Relaxed crystal structures

Pt2TiSiS6 (P63/mmc), relaxed in r2SCAN+rVV10:
{"group": "P6_3/mmc", "cell": {"a": 3.419, "c": 34.808}, "sites": [["Pt", "4f", "1/3", "2/3", 0.1641], ["Ti", "2c", "1/3", "2/3", 0.25], ["Si", "2a", 0, 0, 0], ["S", "4e", 0, 0, 0.1256], ["S", "4f", "1/3", "2/3", 0.0368], ["S", "4f", "1/3", "2/3", 0.7061]]}

Pt2TiSiS6 (P2/m), relaxed in r2SCAN+rVV10:
{"group": "P2/m", "cell": {"a": 6.155, "b": 6.788, "c": 21.405, "beta": 96.81}, "sites": [["Pt", "1a", 0, 0, 0], ["Pt", "1b", 0, 0.5, 0], ["Pt", "4o", 0.5345, 0.2383, 0.0823], ["Pt", "2m", 0.0696, 0, 0.1652], ["S", "4o", 0.2532, 0.2486, 0.0001], ["S", "4o", 0.313, 0.2574, 0.1626], ["S", "4o", 0.8237, 0.2574, 0.1621], ["Si", "4o", 0.5976, 0.2438, 0.2311], ["S", "2m", 0.6258, 0, 0.2952], ["S", "2n", 0.624, 0.5, 0.2919], ["S", "4o", 0.8046, 0.2501, 0.4351], ["S", "2m", 0.3041, 0, 0.4348], ["S", "2n", 0.3042, 0.5, 0.4348], ["Ti", "1c", 0, 0, 0.5], ["Ti", "1f", 0, 0.5, 0.5], ["Ti", "2l", 0.5, 0.2501, 0.5]]}

Pt2TiSiS6 (C2/m), relaxed in r2SCAN+rVV10:
{"group": "C2/m", "cell": {"a": 135.608, "b": 3.432, "c": 7.061, "beta": 91.47}, "sites": [["Si", "4i", 0.0118, 0, 0.2558], ["Si", "4i", 0.05, 0, 0.7746], ["Si", "4i", 0.0735, 0, 0.2864], ["Si", "4i", 0.1569, 0, 0.8279], ["S", "4i", 0.5022, 0, 0.2511], ["S", "4i", 0.5596, 0, 0.7794], ["S", "4i", 0.5639, 0, 0.2815], ["S", "4i", 0.6666, 0, 0.8507], ["S", "4i", 0.0194, 0, -0.0069], ["S", "4i", 0.0194, 0, 0.5259], ["S", "4i", 0.0424, 0, 0.0372], ["S", "4i", 0.0424, 0, 0.5045], ["S", "4i", 0.0813, 0, 0.026], ["S", "4i", 0.0813, 0, 0.5543], ["S", "4i", 0.1042, 0, 0.0541], ["S", "4i", 0.1042, 0, 0.549], ["S", "4i", 0.1264, 0, 0.0599], ["S", "4i", 0.1265, 0, 0.5652], ["S", "4i", 0.1492, 0, 0.0882], ["S", "4i", 0.1495, 0, 0.5578], ["Pt", "4i", 0.5309, 0, 0.0151], ["Pt", "4i", 0.5309, 0, 0.5152], ["Pt", "4i", 0.5929, 0, 0.0513], ["Pt", "4i", 0.5929, 0, 0.5406], ["Pt", "4i", 0.6376, 0, 0.0624], ["Pt", "4i", 0.6378, 0, 0.5732], ["Pt", "4i", 0.1154, 0, 0.3072], ["Pt", "4i", 0.1152, 0, 0.8069], ["Ti", "4i", 0.686, 0, 0.6848], ["Ti", "4i", 0.2039, 0, 0.9221], ["Ti", "4i", 0.7227, 0, 0.1437], ["Ti", "4i", 0.2408, 0, 0.3822], ["S", "4i", 0.181, 0, 0.4839], ["S", "4i", 0.1866, 0, 0.9409], ["S", "4i", 0.7031, 0, 0.6708], ["S", "4i", 0.7049, 0, 0.1605], ["S", "4i", 0.2218, 0, 0.9026], ["S", "4i", 0.2231, 0, 0.3876], ["S", "4i", 0.7405, 0, 0.1389], ["S", "4i", 0.7413, 0, 0.6239]]}

PtSiS3 (Pmma), relaxed in r2SCAN+rVV10:
{"group": "Pmma", "cell": {"a": 7.237, "b": 3.436, "c": 8.289}, "sites": [["Pt", "2b", 0, 0.5, 0], ["S", "4i", 0.9879, 0, 0.1876], ["Si", "2e", 0.25, 0, 0.3099], ["S", "2f", 0.25, 0.5, 0.4677]]}

Pt2TiSiS6 (Cmcm), relaxed in r2SCAN+rVV10:
{"group": "Cmcm", "cell": {"a": 6.943, "b": 15.486, "c": 7.073}, "sites": [["Pt", "8d", 0.25, 0.25, 0], ["Ti", "4a", 0, 0, 0], ["Si", "4c", 0, 0.4159, 0.25], ["S", "8f", 0, 0.1538, 0.0141], ["S", "8f", 0, 0.3492, 0.5147], ["S", "8g", 0.2499, 0, 0.25]]}

Pt2SiS4 (R-3m), relaxed in r2SCAN+rVV10:
{"group": "R-3m", "cell": {"a": 6.876, "c": 32.468}, "sites": [["Si", "3a", 0, 0, 0], ["Si", "6c", "1/3", "2/3", 0.0954], ["Pt", "18h", 0.8346, 0.1654, 0.0837], ["S", "18h", 0.1549, 0.8451, 0.0444], ["S", "18h", 0.502, 0.498, 0.1216]]}

Pt2TiSiS6 (C2/m), relaxed in r2SCAN+rVV10:
{"group": "C2/m", "cell": {"a": 35.24, "b": 3.499, "c": 6.735, "beta": 94.77}, "sites": [["Si", "4i", 0.0589, 0, 0.3539], ["S", "4i", 0.5261, 0, 0.2515], ["S", "4i", 0.1064, 0, 0.1713], ["S", "4i", 0.0663, 0, 0.6711], ["Pt", "4i", 0.6489, 0, 0.2511], ["Pt", "4i", 0.6108, 0, 0.7083], ["S", "4i", 0.1916, 0, 0.3292], ["S", "4i", 0.1527, 0, 0.7491], ["Ti", "4i", 0.205, 0, 0.9951], ["S", "4i", 0.7277, 0, 0.8135]]}

Pt2TiSiS6 (Pm), relaxed in r2SCAN+rVV10:
{"group": "Pm", "cell": {"a": 6.088, "b": 6.822, "c": 40.503, "beta": 93.4}, "sites": [["Pt", "1a", 0, 0, 0], ["Pt", "1b", 0, 0.5, 0], ["Pt", "2c", 0.5172, 0.2514, 0.0433], ["Pt", "2c", 0.4827, 0.2514, 0.9566], ["Pt", "1a", 0.034, 0, 0.0855], ["Pt", "1b", 0.0343, 0.5, 0.0864], ["Pt", "1a", 0.9659, 0, 0.9145], ["Pt", "1b", 0.9655, 0.5, 0.9136], ["Pt", "2c", 0.5517, 0.2377, 0.1301], ["Pt", "2c", 0.4478, 0.2376, 0.8698], ["Pt", "1a", 0.0693, 0, 0.174], ["Pt", "1a", 0.9296, 0, 0.826], ["S", "2c", 0.2526, 0.2502, 0], ["S", "2c", 0.7473, 0.2502, 0], ["S", "2c", 0.2873, 0.2493, 0.0866], ["S", "2c", 0.7815, 0.2493, 0.0866], ["S", "2c", 0.7125, 0.2493, 0.9133], ["S", "2c", 0.2183, 0.2493, 0.9134], ["S", "2c", 0.3123, 0.2581, 0.1723], ["S", "2c", 0.825, 0.2581, 0.1722], ["S", "2c", 0.6864, 0.258, 0.8275], ["S", "2c", 0.1742, 0.258, 0.8278], ["Si", "2c", 0.5833, 0.2443, 0.2086], ["Si", "2c", 0.415, 0.2443, 0.7913], ["S", "1a", 0.597, 0, 0.2421], ["S", "1b", 0.5963, 0.5, 0.2405], ["S", "1a", 0.3999, 0, 0.7578], ["S", "1b", 0.4009, 0.5, 0.7594], ["S", "2c", 0.574, 0.2502, 0.3249], ["S", "2c", 0.094, 0.25, 0.3739], ["Si", "2c", 0.7363, 0.25, 0.3729], ["Si", "2c", 0.2173, 0.2501, 0.3259], ["S", "1a", 0.6439, 0, 0.4019], ["S", "1b", 0.6439, 0.5, 0.4019], ["S", "1a", 0.1027, 0, 0.2966], ["S", "1b", 0.1023, 0.5, 0.2966], ["S", "2c", 0.8359, 0.25, 0.4751], ["S", "1a", 0.3332, 0, 0.4747], ["S", "1b", 0.3332, 0.5, 0.4747], ["Ti", "1a", 0.0162, 0, 0.5094], ["Ti", "1b", 0.0161, 0.5, 0.5094], ["Ti", "2c", 0.5158, 0.25, 0.509], ["S", "1a", 0.697, 0, 0.5433], ["S", "1b", 0.697, 0.5, 0.5433], ["S", "2c", 0.1988, 0.25, 0.5435], ["S", "2c", 0.8959, 0.2499, 0.6159], ["S", "1a", 0.3973, 0, 0.6161], ["S", "1b", 0.3973, 0.5, 0.6161], ["Ti", "1a", 0.0782, 0, 0.65], ["Ti", "1b", 0.0779, 0.5, 0.65], ["Ti", "2c", 0.5789, 0.25, 0.6503], ["S", "1a", 0.7609, 0, 0.6847], ["S", "1b", 0.7608, 0.5, 0.6847], ["S", "2c", 0.259, 0.2502, 0.6843]]}

Pt2TiSiS6 (Cmc21), relaxed in r2SCAN+rVV10:
{"group": "Cmc2_1", "cell": {"a": 3.381, "b": 18.497, "c": 11.975}, "sites": [["Pt", "4a", 0, 0.1331, 0], ["Pt", "4a", 0, 0.2065, 0.3552], ["Ti", "4a", 0, 0.4464, 0.825], ["Si", "4a", 0, 0.1317, 0.8107], ["S", "4a", 0, 0.0288, 0.7354], ["S", "4a", 0, 0.0999, 0.4575], ["S", "4a", 0, 0.1224, 0.2141], ["S", "4a", 0, 0.2775, 0.516], ["S", "4a", 0, 0.3084, 0.2371], ["S", "4a", 0, 0.4566, 0.4902]]}
